Relaxed point defects in GaNaO2 (Pna21)

Each is one defect in a periodic cell, named by the atoms that it adds and removes. Nearby atoms may have rearranged, and its site needn't be the most stable one. Unless it was free, the lattice is the bulk crystal's, which may come from another functional.

O in place of one Ga atom (Ga15Na16O33, charge +1, atomic moments summing to 1.7 μB), loosely relaxed in r2SCAN:
64
Lattice="-5.515 -7.1891 5.2845 5.515 -7.1891 5.2845 -5.515 7.1891 5.2845" pbc="T T T"
O 0.627 -2.503 2.115
O -2.178 -1.172 2.16
Ga -0.399 -1.069 2.558
O -0.187 -0.605 4.326
O -2.934 -2.891 4.45
O -2.981 -6.063 4.819
O 2.111 -6.023 4.821
O -0.541 -4.687 4.894
O -3.362 1.158 4.905
Na -5.11 4.388 5.139
Na -5.053 -2.633 5.241
Na -2.347 -0.84 5.232
Ga 0.331 -6.285 5.286
Ga 2.972 -4.48 5.312
Ga -2.327 -4.392 5.303
Na 0.368 -2.624 5.309
Ga -5.162 0.904 5.293
Ga -2.364 2.671 5.284
O -5.267 -6.583 5.355
O -5.315 -6.697 6.776
O 0.189 -6.558 7.109
O 2.833 -4.265 7.146
O -2.514 -4.172 7.122
O -5.335 0.652 7.121
O -2.444 2.947 7.121
O -7.658 -1.202 7.448
O 0.591 -9.636 7.479
O -4.881 -2.412 7.514
O -2.168 -8.358 7.552
Na -5.921 -4.477 7.617
O -2.131 -1.088 7.621
Na -3.086 -6.286 7.739
O 0.577 -2.361 7.701
Na -0.345 -4.484 7.847
Na -3.19 0.932 7.824
Ga -3.105 -9.908 7.915
Ga 2.374 -9.891 7.892
Ga -0.365 -8.111 7.93
Na 2.324 -6.335 7.908
Ga -5.883 -0.907 7.929
Na -5.909 2.697 7.872
Ga -3.104 -2.652 7.979
Ga -0.352 -0.811 7.952
O -3.076 -10.121 9.76
O -0.191 -7.837 9.753
O -8.458 -2.953 9.793
O -2.959 -2.928 9.796
O -5.757 -0.646 9.76
O -6.13 -4.795 9.998
O -0.223 -0.587 9.995
O -3.357 -6.009 10.065
O -0.614 -4.779 10.115
O -0.725 -11.707 10.197
Na -2.361 -8.063 10.421
Ga -5.132 -6.259 10.495
Na -5.164 -2.747 10.451
Na -2.505 -0.847 10.49
Ga -2.39 -4.503 10.563
Na -7.866 -0.957 10.569
O -5.262 -6.529 12.354
O -2.542 -4.258 12.4
Na -3.086 -6.333 13.1
Na -5.845 -4.499 13.22
Ga -3.108 -9.869 13.261

O in place of one Ga atom (Ga15Na16O33, charge -1), loosely relaxed in r2SCAN:
64
Lattice="-5.515 -7.1891 5.2845 5.515 -7.1891 5.2845 -5.515 7.1891 5.2845" pbc="T T T"
O -2.182 -1.215 2.092
O 0.614 -2.413 2.267
Ga -0.426 -0.901 2.54
O -0.267 -0.544 4.34
O -2.85 -2.906 4.428
O 2.146 -6.056 4.857
O -0.385 -4.629 4.904
O -3.369 1.149 4.869
O -2.95 -6.026 4.97
Na 0.428 -2.581 5.047
Na -5.013 -2.733 5.206
Na -2.343 -0.864 5.234
Ga 0.327 -6.287 5.292
Ga -2.234 -4.447 5.291
Ga -5.167 0.895 5.29
Ga -2.393 2.676 5.28
Na -5.118 4.365 5.292
Ga 2.969 -4.513 5.386
O 0.243 -6.587 7.129
O -5.554 -6.367 7.102
O -2.43 -4.109 7.126
O -5.314 0.668 7.126
O -2.516 2.939 7.125
O 2.874 -4.257 7.196
Na -3.227 -6.248 7.345
O 0.632 -2.415 7.26
O -2.158 -8.354 7.473
O -4.881 -2.37 7.471
O -7.677 -1.164 7.511
O -2.158 -1.087 7.492
O 0.56 -9.692 7.609
Na -0.306 -4.453 7.807
Na -5.96 -4.311 7.845
Ga -3.087 -9.877 7.922
Ga 2.392 -9.922 7.89
Ga -0.381 -8.112 7.947
Na 2.396 -6.363 7.852
Ga -3.089 -2.62 7.949
Ga -5.891 -0.888 7.94
Ga -0.326 -0.942 7.913
Na -3.175 0.892 7.853
Na -5.973 2.696 7.882
O -0.051 -0.952 9.671
O -2.86 -10.141 9.753
O -0.22 -7.858 9.782
O -8.532 -2.988 9.754
O -3.005 -2.914 9.782
O -5.733 -0.659 9.77
O -3.393 -6.001 9.961
O -0.625 -4.788 10.124
O -6.126 -4.708 10.111
Na -8.002 -0.91 10.435
Na -2.162 -0.811 10.387
O -0.652 -11.984 10.506
Na -2.393 -8.013 10.492
Ga -5.146 -6.235 10.509
Ga -2.43 -4.514 10.502
Na -5.125 -2.687 10.569
O -0.345 -13.407 10.858
O -5.306 -6.556 12.319
O -2.605 -4.304 12.353
Ga -3.191 -9.842 13.221
Na -5.891 -4.601 13.297
Na -3.274 -6.338 13.38

O in place of one Ga atom (Ga15Na16O33, charge -3), loosely relaxed in r2SCAN:
64
Lattice="-5.515 -7.1891 5.2845 5.515 -7.1891 5.2845 -5.515 7.1891 5.2845" pbc="T T T"
O -2.092 -1.275 2.055
O 0.591 -2.495 2.245
Ga -0.426 -1.05 2.846
O -2.935 -2.974 4.383
O -0.442 -0.951 4.687
O -0.459 -4.752 4.789
O -3.38 1.099 4.76
O 2.196 -6.04 5.041
Na -5.114 -2.914 5.104
O -3.036 -6.051 5.161
Na 0.425 -2.83 5.184
Ga -2.446 2.638 5.24
Na -5.29 4.5 5.22
Ga 0.368 -6.31 5.333
Ga -2.271 -4.477 5.292
Ga 3.078 -4.428 5.35
Na -2.53 -0.959 5.338
Ga -5.141 0.832 5.292
Na 4.404 -7.041 5.414
O -2.368 -4.058 7.118
O -5.198 0.585 7.129
O -2.614 2.889 7.081
O 0.207 -6.57 7.173
O 2.864 -4.198 7.193
O 0.556 -2.549 7.321
O 0.614 -9.608 7.44
Na -3.289 -6.245 7.429
O -2.158 -8.426 7.46
O -4.855 -2.397 7.542
O -7.693 -1.16 7.58
O -2.137 -1.064 7.563
Na 2.452 -6.383 7.729
Ga 2.405 -9.931 7.828
Na -5.946 -4.392 7.805
Ga -0.269 -0.912 7.752
Na -5.979 2.618 7.779
Ga -3.117 -9.933 7.933
Ga -0.398 -8.134 7.936
Na -0.338 -4.517 7.932
O -5.44 -6.495 8.014
Ga -3.039 -2.61 8.008
Ga -5.891 -0.913 7.963
Na -3.05 0.91 8.066
O -0.887 -11.92 9.406
O 0.384 -0.767 9.426
O -2.993 -10.071 9.784
O -0.238 -7.919 9.789
O -8.632 -3.017 9.792
O -2.92 -2.999 9.804
O -5.755 -0.648 9.79
O -3.37 -6.079 9.899
Ga -5.23 -6.391 10.146
O -0.619 -4.835 10.235
O -6.146 -4.694 10.175
Na -5.042 -2.654 10.435
Na -8.091 -0.937 10.444
Ga -2.467 -4.623 10.538
Na -2.453 -8.019 10.583
O -0.55 -12.066 10.89
O -5.24 -6.62 12.061
O -2.668 -4.386 12.381
Na -5.803 -4.543 12.604
Ga -3.25 -9.832 13.267
Na -3.619 -6.379 13.648

O in place of one Ga atom (Ga15Na16O33, charge +2, atomic moments summing to 0.8 μB), loosely relaxed in r2SCAN:
64
Lattice="-5.515 -7.1891 5.2845 5.515 -7.1891 5.2845 -5.515 7.1891 5.2845" pbc="T T T"
O 0.637 -2.493 2.13
O -2.179 -1.163 2.165
Ga -0.435 -1.139 2.649
O -2.938 -2.873 4.446
O -0.203 -0.619 4.381
O -2.933 -6.042 4.788
O 2.115 -6.032 4.826
O -0.518 -4.679 4.861
O -3.368 1.169 4.901
Na -5.044 -2.61 5.248
Na -2.399 -0.824 5.241
Na -5.111 4.357 5.156
Ga 0.326 -6.289 5.281
Ga 2.93 -4.481 5.324
Ga -2.281 -4.344 5.294
Na 0.413 -2.648 5.3
Ga -5.166 0.905 5.292
Ga -2.376 2.675 5.287
O -5.291 -6.655 5.401
O -5.321 -6.704 6.769
O 0.169 -6.543 7.102
O -2.492 -4.166 7.109
O -5.334 0.647 7.117
O -2.452 2.947 7.121
O 2.843 -4.272 7.15
O -7.655 -1.208 7.44
O 0.587 -9.623 7.457
O -2.17 -8.348 7.547
O -4.884 -2.417 7.513
O -2.153 -1.091 7.625
Na -5.939 -4.431 7.706
O 0.583 -2.385 7.702
Na -2.99 -6.268 7.8
Ga -0.37 -0.86 7.807
Na -3.197 0.936 7.826
Na -5.902 2.686 7.842
Ga -3.083 -9.904 7.911
Ga 2.356 -9.888 7.888
Ga -0.364 -8.103 7.924
Na 2.293 -6.334 7.919
Na -0.336 -4.487 7.874
Ga -5.883 -0.907 7.923
Ga -3.116 -2.668 7.98
O -0.182 -7.832 9.742
O -3.038 -10.113 9.759
O -8.465 -2.947 9.795
O -2.973 -2.938 9.792
O -5.758 -0.642 9.753
O -6.131 -4.788 10.021
O -0.759 -11.654 10.112
O -3.356 -6.014 10.077
O -0.622 -4.779 10.122
O -0.244 -0.583 10.072
Na -2.339 -8.058 10.42
Na -5.172 -2.736 10.449
Ga -5.13 -6.25 10.497
Na -2.58 -0.877 10.508
Ga -2.392 -4.501 10.57
Na -7.834 -0.971 10.575
O -5.247 -6.539 12.356
O -2.543 -4.246 12.402
Na -3.053 -6.337 13.038
Na -5.835 -4.486 13.124
Ga -3.091 -9.87 13.265

O in place of one Ga atom (Ga15Na16O33, charge -2, atomic moments summing to 0.9 μB), loosely relaxed in r2SCAN:
64
Lattice="-5.515 -7.1891 5.2845 5.515 -7.1891 5.2845 -5.515 7.1891 5.2845" pbc="T T T"
O -2.133 -1.227 2.137
O 0.578 -2.429 2.206
Ga -0.418 -0.977 2.84
O -2.985 -2.952 4.444
O -0.43 -0.912 4.706
O -0.41 -4.634 4.831
O -3.382 1.136 4.804
O 2.101 -6.055 4.884
O -2.814 -6.092 5.036
Ga 2.947 -4.477 5.242
Na -5.123 -2.763 5.157
Na -5.176 4.526 5.195
Ga 0.268 -6.285 5.285
Ga -2.248 -4.443 5.284
Na 0.467 -2.73 5.283
Na -2.513 -0.923 5.332
Ga -5.166 0.899 5.281
Ga -2.402 2.648 5.27
O 0.228 -6.553 7.131
O 2.999 -4.21 7.064
O -2.418 -4.089 7.121
O -5.272 0.623 7.114
O -2.594 2.924 7.11
Na -3.258 -6.28 7.339
O -2.148 -8.391 7.433
O 0.583 -9.628 7.522
O 0.598 -2.494 7.464
O -4.863 -2.402 7.481
O -7.674 -1.173 7.522
O -2.15 -1.059 7.583
Na 2.466 -6.34 7.761
Na -5.877 -4.437 7.771
Ga -0.283 -0.853 7.809
Na -5.952 2.695 7.803
Ga -3.147 -9.869 7.892
Ga 2.388 -9.902 7.896
Ga -0.392 -8.098 7.925
Na -0.372 -4.501 7.918
Ga -5.884 -0.912 7.935
Na -3.167 0.903 7.91
Ga -3.06 -2.618 7.985
O -5.326 -6.462 8.098
O 0.097 -0.664 9.579
O -2.977 -10.065 9.731
O -8.554 -3.026 9.736
O -0.248 -7.847 9.769
O -2.906 -2.889 9.818
O -5.722 -0.679 9.761
O -0.792 -11.869 9.891
O -3.333 -6.012 9.98
Ga -5.188 -6.364 10.182
O -6.119 -4.689 10.202
O -0.603 -4.746 10.22
Na -7.99 -0.975 10.43
Na -1.995 -0.682 10.436
Na -2.433 -7.988 10.521
Na -5.065 -2.684 10.503
Ga -2.44 -4.534 10.56
O -0.38 -12.963 10.705
O -5.217 -6.586 12.134
O -2.63 -4.313 12.404
Na -5.845 -4.563 12.833
Ga -3.15 -9.879 13.208
Na -3.385 -6.35 13.482

Na in place of one O atom (Ga16Na17O31, charge +1), relaxed in r2SCAN:
64
Lattice="-5.515 -7.1891 5.2845 5.515 -7.1891 5.2845 -5.515 7.1891 5.2845" pbc="T T T"
O 0.568 -2.383 2.166
O -2.077 -1.005 2.204
Ga -0.268 -0.786 2.613
O -2.594 -2.796 4.393
O 0.16 -0.459 4.409
O 2.101 -6.11 4.859
O -3.363 -5.883 4.851
O -0.544 -4.769 4.879
Na -4.698 -2.66 4.934
O -3.528 1.171 4.886
Ga -5.174 -6.151 5.233
Ga 3.002 -4.574 5.236
Na 0.281 -2.653 5.178
Na -2.136 -0.665 5.174
Na -5.365 4.457 5.167
Ga 0.31 -6.329 5.337
Ga -2.311 -4.405 5.251
Ga -5.329 0.901 5.326
Ga -2.516 2.69 5.289
O -5.252 -6.431 7.056
O -2.575 -4.106 7.057
O 2.966 -4.149 7.064
O -2.566 2.96 7.127
O 0.153 -6.54 7.177
O -5.426 0.724 7.175
O -4.961 -2.311 7.363
Na -3.077 -6.213 7.518
O 0.511 -2.388 7.475
O -7.733 -1.166 7.491
O -2.167 -1.06 7.473
O -2.215 -8.324 7.56
O 0.658 -9.556 7.682
Na -3.243 0.907 7.807
Ga -3.18 -9.881 7.912
Ga 2.518 -9.756 7.867
Na 2.328 -6.229 7.864
Na -5.893 -4.43 7.868
Na -0.457 -4.435 7.852
Ga -3.166 -2.572 7.892
Ga -0.365 -0.798 7.876
Na -5.975 2.791 7.862
Ga -0.422 -8.079 8.01
Ga -5.944 -0.838 7.989
O -3.073 -2.894 9.718
O -0.196 -0.527 9.709
O -3.046 -10.153 9.758
O -8.68 -2.965 9.774
O -5.858 -0.669 9.821
O -0.432 -7.889 9.872
Na -2.858 -7.872 10.123
O -0.88 -4.862 10.076
O -6.242 -4.7 10.118
O -0.658 -11.797 10.156
Ga -4.953 -5.996 10.535
Ga -2.701 -4.568 10.499
Na -8.059 -0.894 10.482
Na -2.333 -0.869 10.46
Na -5.191 -2.678 10.61
Na -1.278 -9.607 11.18
O -5.228 -6.467 12.339
O -2.59 -4.152 12.336
Na -5.913 -4.437 13.11
Ga -3.247 -9.857 13.241
Na -3.096 -6.233 13.162

Na in place of one O atom (Ga16Na17O31, charge +3), loosely relaxed in r2SCAN:
64
Lattice="-5.515 -7.1891 5.2845 5.515 -7.1891 5.2845 -5.515 7.1891 5.2845" pbc="T T T"
O -2.214 -1.064 2.155
O 0.454 -2.249 2.41
Ga -0.94 -1.533 3.382
O -2.429 -2.724 4.259
O -3.328 -5.864 4.693
O -3.484 1.183 4.745
O -0.502 -4.746 4.818
O -0.397 -0.676 4.894
O 2.203 -6.023 4.978
Na -5.203 -2.681 5.106
Ga -2.268 -4.4 5.195
Ga -5.264 0.897 5.182
Na -5.211 4.351 5.215
Ga 0.396 -6.295 5.28
Ga 3.159 -4.484 5.288
Ga -2.565 2.67 5.319
Na 0.506 -2.794 5.395
Na -2.649 -0.76 5.531
Na -4.432 -7.581 6.531
O -2.488 -4.171 7.016
O -5.36 0.649 7.012
O 0.052 -6.557 7.087
O 3.12 -4.224 7.129
O -2.916 2.945 7.13
O -2.301 -8.344 7.389
O -4.849 -2.414 7.35
O 0.526 -9.648 7.516
O 0.668 -2.449 7.559
O -7.624 -1.182 7.586
O -2.137 -1.119 7.701
Ga 2.318 -9.819 7.768
Na 2.279 -6.268 7.754
Na -0.285 -4.433 7.754
Na -5.777 2.693 7.828
Ga -0.476 -8.132 7.868
Ga -3.114 -2.69 7.93
Ga -5.809 -0.917 7.859
Ga -3.238 -9.846 8.005
Ga -0.338 -1.009 8
Na -3.27 0.882 7.991
Na -5.867 -4.329 8.064
Na -2.334 -6.123 8.22
O -0.387 -7.838 9.686
O -5.589 -0.641 9.678
O -2.969 -10.113 9.799
O -3.094 -2.971 9.754
O -8.514 -2.926 9.807
O -0.06 -0.602 9.849
O -0.619 -11.855 9.898
O -0.764 -4.822 9.952
Na -7.754 -0.822 10.236
O -3.468 -6.048 10.274
O -6.222 -4.773 10.408
Na -2.325 -0.868 10.422
Na -5.201 -2.678 10.502
Na -2.441 -8.105 10.606
Ga -2.476 -4.485 10.569
Ga -5.219 -6.268 10.809
O -2.46 -4.154 12.376
O -5.225 -6.454 12.764
Na -6.223 -4.291 12.86
Na -2.802 -6.27 12.953
Ga -3.051 -9.902 13.258
Ga -5.078 -6.051 14.76

Na in place of one O atom (Ga16Na17O31, charge +2, atomic moments summing to 0.6 μB), relaxed in r2SCAN:
64
Lattice="-5.515 -7.1891 5.2845 5.515 -7.1891 5.2845 -5.515 7.1891 5.2845" pbc="T T T"
O 0.571 -2.399 2.171
O -2.088 -1.032 2.195
Ga -0.282 -0.814 2.586
O -2.622 -2.832 4.389
O 0.126 -0.506 4.414
O 2.099 -6.104 4.858
O -3.372 -5.897 4.881
O -0.55 -4.771 4.906
Na -4.721 -2.691 4.932
O -3.494 1.174 4.863
Ga 2.997 -4.574 5.243
Na 0.295 -2.682 5.191
Na -2.235 -0.742 5.163
Na -5.264 4.505 5.164
Ga 0.312 -6.337 5.334
Ga -5.183 -6.155 5.26
Ga -2.317 -4.421 5.269
Ga -5.286 0.886 5.314
Ga -2.538 2.714 5.281
O -5.256 -6.442 7.087
O -2.571 -4.11 7.078
O 2.963 -4.139 7.066
O -2.561 2.96 7.113
O 0.162 -6.556 7.17
O -5.42 0.743 7.154
O -4.962 -2.299 7.34
Na -3.059 -6.237 7.469
O 0.522 -2.371 7.478
O -7.731 -1.142 7.452
O -2.17 -1.05 7.468
O -2.21 -8.333 7.553
O 0.647 -9.576 7.673
Na 2.336 -6.227 7.839
Na -5.892 -4.417 7.838
Na -0.415 -4.437 7.793
Na -3.247 0.92 7.824
Ga -3.171 -9.883 7.914
Ga 2.492 -9.76 7.88
Ga -3.178 -2.56 7.854
Ga -0.38 -0.819 7.911
Na -5.947 2.785 7.912
Ga -0.42 -8.085 8.005
Ga -5.944 -0.821 7.965
O -3.116 -2.871 9.701
O -0.209 -0.528 9.73
O -3.038 -10.153 9.755
O -8.633 -2.933 9.759
O -5.855 -0.66 9.794
O -0.42 -7.883 9.865
O -0.796 -4.838 10.03
O -6.239 -4.679 10.099
O -0.659 -11.803 10.182
Na -2.861 -7.879 10.162
Ga -2.498 -4.378 10.524
Na -8.031 -0.88 10.493
Na -2.351 -0.85 10.461
Ga -5.229 -6.104 10.588
Na -5.224 -2.655 10.615
Na -1.274 -9.611 11.167
O -2.583 -4.172 12.341
O -5.235 -6.458 12.379
Ga -3.229 -9.835 13.226
Na -3.094 -6.244 13.199
Na -5.935 -4.422 13.162

Na in place of one Ga atom (Ga15Na17O32, charge -2), relaxed in r2SCAN:
64
Lattice="-5.515 -7.1891 5.2845 5.515 -7.1891 5.2845 -5.515 7.1891 5.2845" pbc="T T T"
O 0.56 -2.444 2.225
O -2.164 -1.191 2.223
Ga -0.367 -0.879 2.688
O -2.908 -2.96 4.463
O -0.312 -0.696 4.558
O -3.043 -6.08 4.806
O -3.378 1.183 4.811
O 2.18 -6.02 4.886
O -0.473 -4.703 4.907
Na -5.047 -2.694 5.224
Na 0.31 -2.68 5.21
Na -2.431 -0.876 5.179
Na -5.139 4.439 5.243
Na -5.144 -6.255 5.277
Ga 0.393 -6.276 5.3
Ga -2.313 -4.534 5.271
Ga 3.111 -4.421 5.261
Ga -5.154 0.907 5.276
Ga -2.401 2.696 5.266
O 0.248 -6.571 7.136
O -2.463 -4.202 7.116
O 2.916 -4.222 7.117
O -5.262 0.654 7.114
O -2.58 2.959 7.097
O -5.316 -6.48 7.425
O 0.62 -2.421 7.395
O -2.198 -1.153 7.414
O 0.627 -9.632 7.472
O -2.135 -8.385 7.509
O -4.9 -2.412 7.512
O -7.645 -1.157 7.479
Na -3.148 -6.288 7.734
Na 2.46 -6.307 7.784
Na -0.311 -4.462 7.81
Na -5.926 -4.443 7.754
Ga -3.166 -9.874 7.939
Ga 2.416 -9.91 7.923
Ga -0.346 -8.123 7.93
Ga -3.098 -2.679 7.918
Ga -5.867 -0.891 7.936
Ga -0.39 -0.93 7.922
Na -3.087 0.89 7.895
Na -5.908 2.697 7.898
O -8.501 -2.947 9.74
O -0.305 -0.889 9.697
O -3.14 -10.085 9.763
O -0.207 -7.846 9.767
O -3.013 -2.968 9.754
O -5.695 -0.645 9.765
O -0.692 -11.643 10.058
O -3.379 -6.051 10.115
O -0.626 -4.784 10.112
O -6.13 -4.739 10.133
Na -2.394 -8.086 10.474
Ga -5.189 -6.305 10.519
Ga -2.422 -4.525 10.542
Na -5.139 -2.719 10.47
Na -7.905 -0.906 10.494
Na -2.326 -0.885 10.509
O -5.338 -6.546 12.364
O -2.53 -4.271 12.377
Ga -3.145 -9.851 13.19
Na -3.208 -6.326 13.172
Na -5.909 -4.486 13.152

Na in place of one Ga atom (Ga15Na17O32, charge -1, atomic moments summing to 0.8 μB), relaxed in r2SCAN:
64
Lattice="-5.515 -7.1891 5.2845 5.515 -7.1891 5.2845 -5.515 7.1891 5.2845" pbc="T T T"
O 0.573 -2.44 2.224
O -2.161 -1.183 2.216
Ga -0.378 -0.912 2.69
O -2.915 -2.956 4.461
O -0.296 -0.666 4.54
O -3.036 -6.074 4.823
O -3.38 1.18 4.814
O 2.175 -6.027 4.88
O -0.479 -4.703 4.893
Na -5.057 -2.693 5.216
Na 0.324 -2.672 5.214
Na -2.436 -0.87 5.177
Na -5.136 4.421 5.245
Ga 0.384 -6.283 5.295
Na -5.125 -6.243 5.264
Ga -2.3 -4.504 5.28
Ga 3.072 -4.435 5.27
Ga -5.157 0.904 5.275
Ga -2.409 2.692 5.269
O 0.235 -6.566 7.126
O -2.474 -4.208 7.115
O 2.92 -4.226 7.119
O -5.271 0.65 7.11
O -2.579 2.956 7.1
O -5.3 -6.5 7.405
O 0.612 -2.419 7.431
O -2.195 -1.153 7.423
O 0.625 -9.632 7.474
O -2.134 -8.381 7.507
O -4.904 -2.421 7.5
O -7.65 -1.161 7.484
Na -3.107 -6.294 7.768
Na 2.424 -6.31 7.8
Na -0.322 -4.471 7.821
Na -5.929 -4.435 7.787
Ga -3.15 -9.873 7.933
Ga 2.411 -9.906 7.918
Ga -0.344 -8.119 7.928
Ga -3.107 -2.682 7.918
Ga -5.866 -0.897 7.927
Ga -0.4 -0.923 7.9
Na -3.108 0.89 7.878
Na -5.9 2.696 7.882
O -8.505 -2.947 9.746
O -0.301 -0.878 9.702
O -3.111 -10.085 9.764
O -0.204 -7.849 9.762
O -3.006 -2.965 9.752
O -5.699 -0.645 9.756
O -0.715 -11.671 10.047
O -3.381 -6.044 10.119
O -0.626 -4.783 10.111
O -6.134 -4.744 10.133
Na -2.38 -8.074 10.476
Ga -5.178 -6.285 10.546
Ga -2.417 -4.52 10.546
Na -5.138 -2.718 10.469
Na -7.876 -0.918 10.498
Na -2.367 -0.898 10.503
O -5.326 -6.544 12.386
O -2.529 -4.266 12.382
Na -5.914 -4.474 13.118
Ga -3.136 -9.853 13.2
Na -3.178 -6.325 13.159

Ga in place of one O atom (Ga17Na16O31, charge +1), loosely relaxed in r2SCAN:
64
Lattice="-5.515 -7.1891 5.2845 5.515 -7.1891 5.2845 -5.515 7.1891 5.2845" pbc="T T T"
O 0.748 -2.356 2.166
O -2.317 -1.063 2.363
Ga -0.661 -0.527 3.02
O -3.217 -5.893 4.384
O -3.095 -2.918 4.492
O -3.462 1.196 4.813
O 2.149 -6.057 4.927
O -0.564 -4.674 4.899
O -0.42 -0.728 4.851
Ga -4.871 -6.42 5.011
Na -5.188 4.39 5.086
Ga -2.404 -4.465 5.208
Na -5.245 -2.732 5.196
Na 0.498 -2.718 5.184
Ga -5.247 0.935 5.226
Ga -2.397 2.649 5.244
Ga 0.334 -6.257 5.265
Na -2.621 -0.884 5.286
Ga 3.214 -4.623 5.373
Ga -4.23 -7.73 6.951
O 0.008 -6.535 7.09
O -2.621 -4.295 7.055
O -5.361 0.706 7.063
O -2.449 2.833 7.103
O 3.035 -4.276 7.177
O -4.928 -2.42 7.427
O 0.677 -2.413 7.438
O 0.507 -9.666 7.47
O -2.302 -8.349 7.537
O -7.644 -1.179 7.531
O -2.177 -1.206 7.476
Na -0.357 -4.349 7.624
Na -5.752 -4.567 7.743
Na 2.176 -6.248 7.837
Ga -0.38 -0.937 7.835
Ga -0.409 -8.14 7.883
Ga -3.154 -2.716 7.877
Ga -5.846 -0.886 7.877
Na -3.164 0.82 7.889
Na -5.898 2.783 7.889
Ga -3.026 -10.058 7.957
Ga 2.316 -9.847 7.959
Na -2.226 -6.105 8.314
O -0.345 -7.815 9.706
O -3.072 -2.946 9.715
O -0.284 -0.708 9.678
O -5.658 -0.622 9.704
O -2.818 -10.262 9.77
O -8.488 -2.95 9.79
O -0.751 -4.81 9.92
O -6.141 -4.817 10.056
Na -7.83 -0.796 10.143
O -3.388 -6.048 10.296
O -0.481 -12.12 10.358
Na -5.218 -2.736 10.43
Na -2.444 -8.159 10.547
Na -2.377 -0.913 10.543
Ga -2.466 -4.437 10.572
Ga -5.205 -6.287 10.675
O -2.455 -4.093 12.371
O -5.289 -6.496 12.51
Na -3.028 -6.268 12.803
Ga -3.077 -9.9 13.232
Na -5.867 -4.519 13.286

Ga in place of one O atom (Ga17Na16O31, charge +3), loosely relaxed in r2SCAN:
64
Lattice="-5.515 -7.1891 5.2845 5.515 -7.1891 5.2845 -5.515 7.1891 5.2845" pbc="T T T"
O 0.552 -2.389 2.31
O -2.087 -1.025 2.382
Ga -0.278 -0.814 2.769
O -3.14 -3.003 4.544
O -0.164 -0.555 4.609
O 2.099 -6.007 4.751
O -0.725 -4.782 4.881
O -3.397 1.081 4.907
O -3.533 -6.196 4.963
Na 0.381 -2.744 5.04
Na -2.379 -0.93 5.138
Ga 3.105 -4.516 5.156
Na -5.316 -2.682 5.178
Ga 0.334 -6.278 5.253
Ga -2.499 -4.552 5.252
Ga -5.198 0.87 5.276
Ga -2.474 2.634 5.302
Na -5.158 4.403 5.299
Ga -3.857 -6.579 6.874
O 3.093 -4.304 7.002
O 0.148 -6.465 7.096
O -2.873 -4.688 7.137
O -5.358 0.591 7.092
O -2.662 3.028 7.099
O -2.352 -8.085 7.338
O 0.704 -2.482 7.271
O -2.132 -1.499 7.327
O 0.649 -9.51 7.432
O -4.953 -2.536 7.493
O -7.648 -1.228 7.629
Na -0.329 -4.381 7.7
Ga -0.395 -8.056 7.809
Na -3.134 0.789 7.754
Ga -3.155 -9.778 7.901
Na 2.29 -6.249 7.876
Ga -3.204 -2.894 7.908
Ga -0.41 -1.176 7.855
Ga -5.835 -0.969 7.94
Na -5.764 2.68 7.904
Ga 2.421 -9.765 8.011
Na -5.932 -4.498 7.993
Na -1.97 -6.171 8.752
O -0.454 -7.755 9.645
O -2.907 -10.084 9.7
O -8.596 -3.098 9.668
O -2.988 -3.002 9.735
O -0.329 -0.816 9.704
O -5.691 -0.672 9.765
O -0.634 -11.96 9.879
O -0.676 -4.802 10.068
Na -7.859 -1.048 10.15
O -6.137 -4.765 10.355
Na -5.106 -2.713 10.454
O -3.329 -6.009 10.556
Na -2.457 -0.892 10.566
Na -2.485 -8.161 10.683
Ga -2.377 -4.403 10.736
Ga -5.137 -6.245 10.801
O -2.415 -4.1 12.538
O -5.313 -6.561 12.748
Na -2.861 -6.302 12.919
Na -6.001 -4.246 12.883
Ga -3.075 -9.991 13.13
Ga -5.292 -6.291 14.78

Ga in place of one O atom (Ga17Na16O31, charge +5), loosely relaxed in r2SCAN:
64
Lattice="-5.515 -7.1891 5.2845 5.515 -7.1891 5.2845 -5.515 7.1891 5.2845" pbc="T T T"
O 0.701 -2.277 2.036
O -1.988 -1.058 2.392
Ga -0.175 -0.819 2.722
O -2.989 -2.931 4.59
O 0.066 -0.677 4.579
O 2.041 -6.134 4.754
O -3.268 1.102 4.829
O -3.393 -6.04 4.976
O -0.649 -4.755 4.987
Na -4.951 4.6 5.08
Ga 2.863 -4.568 5.197
Na -2.325 -0.917 5.151
Ga -2.431 2.682 5.188
Ga 0.277 -6.349 5.269
Ga -2.426 -4.503 5.299
Na -5.143 -2.688 5.276
Ga -5.077 0.818 5.291
Na 0.412 -2.769 5.405
Ga -5.17 -6.129 5.47
O 2.281 -4.235 6.945
O -2.377 2.899 6.989
O 0.07 -6.602 7.09
O -5.27 0.52 7.099
O -2.784 -4.292 7.225
Na -2.525 -6.499 7.291
O -1.982 -8.555 7.382
O 0.806 -9.637 7.509
O -5.022 -6.193 7.456
Na -6.695 -4.343 7.506
O -2.147 -1.05 7.577
O -4.924 -2.745 7.705
Ga -3.077 -9.942 7.79
Na 2.189 -6.367 7.841
Na -0.171 -4.48 7.753
O 0.446 -2.268 7.76
Na -3.171 0.93 7.811
Ga -0.261 -8.196 7.929
Ga -3.02 -2.553 7.882
Ga -5.927 -0.99 7.929
Na -5.654 2.726 8.023
Ga 2.547 -9.802 8.051
Ga -0.393 -0.714 8.178
Ga -4.429 -4.585 8.415
O -3.114 -10.247 9.591
O -3.261 -3.508 9.638
O -8.3 -2.988 9.591
O -0.222 -7.859 9.748
O -5.807 -0.705 9.722
O -5.848 -4.828 9.813
O -0.329 -0.481 10.008
O -0.464 -4.771 10.077
Na -2.362 -8.298 10.349
Na -7.905 -0.965 10.425
O -0.762 -11.871 10.495
Na -5.338 -2.68 10.654
Na -2.464 -0.799 10.687
Ga -5.51 -6.353 10.779
Ga -1.999 -4.224 10.765
O -5.282 -6.388 12.544
O -2.321 -4.185 12.505
O -2.145 -8.443 12.609
Ga -3.274 -9.809 13.123
Na -3.01 -6.296 13.254
Na -5.888 -4.342 13.411
